Relaxed structures from a DFT study of a vacancy of O next to interstitial H in HfZrO4 (Pc); polar orthorhombic phase, Hf and Zr in alternate (001) planes, on the O site with 2 Hf at 2.04 to 2.14 Å and 1 Zr at 2.17 Å

They can include metastable forms, forms that only their symmetry keeps from distorting, and reference structures, such as a clean host or a free molecule. Many lattices were held, and may come from another functional. Learned potentials proposed many of the starting structures, and made any amorphous part.

A supercell with the defect (1 H, 24 Hf, 95 O and 24 Zr atoms, charge +1), relaxed in r2SCAN:
144
Lattice="-5.2731 -10.1022 5.0861 -5.25 5.0511 -10.1482 5.2808 -5.0511 -10.1641" pbc="T T T"
Zr -0.124 -1.178 -17.77
O -1.391 -4.866 -16.489
O -1.383 0.199 -16.483
O -0.706 -2.198 -15.957
Hf -2.439 -6.222 -15.229
Hf 0.195 -3.873 -15.231
Hf -2.429 -1.164 -15.228
O -3.817 -5.235 -13.959
O -1.182 -4.864 -13.966
O -3.81 -0.182 -13.962
O -1.174 0.186 -13.961
O -4.544 -7.929 -13.428
O -1.917 -7.227 -13.431
O -4.558 -2.879 -13.421
O 0.717 -2.877 -13.432
O -1.921 -2.171 -13.428
Zr -2.76 -8.921 -12.686
Zr -5.392 -6.247 -12.682
Zr -0.14 -6.24 -12.69
Zr -2.771 -3.863 -12.685
Zr 2.487 -3.867 -12.689
Zr -0.134 -1.188 -12.689
Zr -2.759 1.18 -12.686
O -4.018 -10.291 -11.404
O -1.372 -9.927 -11.41
O -4.04 -5.232 -11.401
O 1.231 -5.244 -11.406
O -1.405 -4.869 -11.406
O 3.866 -4.867 -11.415
O -4.025 -0.193 -11.399
O -1.392 0.189 -11.397
O -3.346 -7.904 -10.875
O -0.713 -7.258 -10.871
O -5.976 -7.241 -10.864
O 1.91 -2.855 -10.887
O -3.371 -2.838 -10.872
O -6.055 -2.219 -10.881
O -0.724 -2.207 -10.88
O -3.341 2.203 -10.875
Hf 0.199 -8.932 -10.155
Hf 2.817 -6.224 -10.158
Hf 0.181 -3.881 -10.154
Hf -2.431 -11.277 -10.149
Hf -5.069 -8.929 -10.148
Hf -2.445 -6.229 -10.149
Hf -5.081 -3.874 -10.147
Hf -2.439 -1.175 -10.145
Hf -5.053 1.187 -10.148
O -3.807 -10.292 -8.888
O -1.177 -9.921 -8.886
O -3.826 -5.236 -8.886
O 1.444 -5.233 -8.889
O -6.454 -4.863 -8.878
O -1.192 -4.865 -8.885
O 4.076 -4.862 -8.896
O -3.818 -0.183 -8.879
O -6.454 0.184 -8.889
O -1.177 0.184 -8.872
O -1.903 -12.294 -8.363
O 0.704 -7.922 -8.355
O 3.341 -7.218 -8.355
O -4.556 -2.874 -8.351
O 0.705 -2.873 -8.356
O -7.186 -2.179 -8.371
O -4.555 -7.934 -8.341
O -7.19 -7.223 -8.344
O -1.928 -7.219 -8.341
O -1.918 -2.169 -8.338
O -4.552 2.175 -8.34
Zr -0.13 -11.284 -7.615
Zr -2.771 -8.916 -7.606
Zr 2.488 -8.894 -7.598
Zr -5.403 -6.239 -7.607
Zr -0.141 -6.23 -7.61
Zr -8.035 -3.864 -7.601
Zr -2.774 -3.87 -7.614
Zr 2.49 -3.86 -7.622
Zr -5.401 -1.19 -7.595
Zr -0.139 -1.186 -7.599
Zr -2.774 1.186 -7.605
O -4.038 -10.289 -6.328
O 1.228 -10.282 -6.327
O -1.399 -9.92 -6.332
O -9.298 -5.233 -6.322
O -4.031 -5.243 -6.326
O 1.235 -5.225 -6.33
O -6.665 -4.866 -6.323
O -1.399 -4.853 -6.326
O -4.044 -0.187 -6.319
O -1.424 0.176 -6.314
O -0.722 -12.31 -5.814
O -3.348 -7.914 -5.774
O 1.907 -7.893 -5.797
O -5.978 -7.248 -5.781
O -0.722 -7.244 -5.793
O -3.357 -2.857 -5.796
O -8.627 -2.842 -5.805
O 1.892 -2.811 -5.826
O -5.991 -2.204 -5.796
O -0.713 -2.181 -5.782
O -3.337 2.197 -5.787
Hf 0.181 -13.985 -5.079
Hf -2.447 -11.292 -5.094
Hf -5.085 -8.931 -5.067
Hf 0.184 -8.922 -5.08
Hf -7.71 -6.221 -5.064
Hf -2.451 -6.223 -5.076
Hf -5.087 -3.882 -5.072
Hf 0.181 -3.875 -5.077
Hf -2.47 -1.189 -5.069
O -3.823 -10.309 -3.817
O -1.203 -9.912 -3.814
O -9.091 -5.236 -3.8
O -3.833 -5.24 -3.804
O -6.462 -4.864 -3.803
O -1.195 -4.871 -3.808
O -3.831 -0.189 -3.799
O -1.203 0.172 -3.797
O -1.927 -12.271 -3.28
O -7.183 -7.228 -3.261
O -1.944 -7.218 -3.255
O -4.563 -2.884 -3.265
O 0.704 -2.883 -3.271
O -1.931 -2.18 -3.266
O -4.538 -7.944 -3.235
Zr -2.75 -8.961 -2.606
Zr -5.407 -6.24 -2.54
Zr -0.148 -6.235 -2.538
Zr -2.782 -3.868 -2.538
Zr -0.145 -1.204 -2.518
O -4.043 -10.165 -1.251
O -1.433 -9.899 -1.251
O -3.999 -5.296 -1.231
O -1.382 -4.836 -1.247
H -3.339 -7.871 -0.716
O -5.934 -7.262 -0.713
O -3.356 -2.869 -0.716
O -0.722 -2.189 -0.707
Hf -2.454 -11.272 0.012
Hf -5.166 -8.965 0.049
Hf -2.412 -6.142 0.031
O -3.842 -10.282 1.266
O -3.825 -5.218 1.288
O -4.54 -7.906 1.75
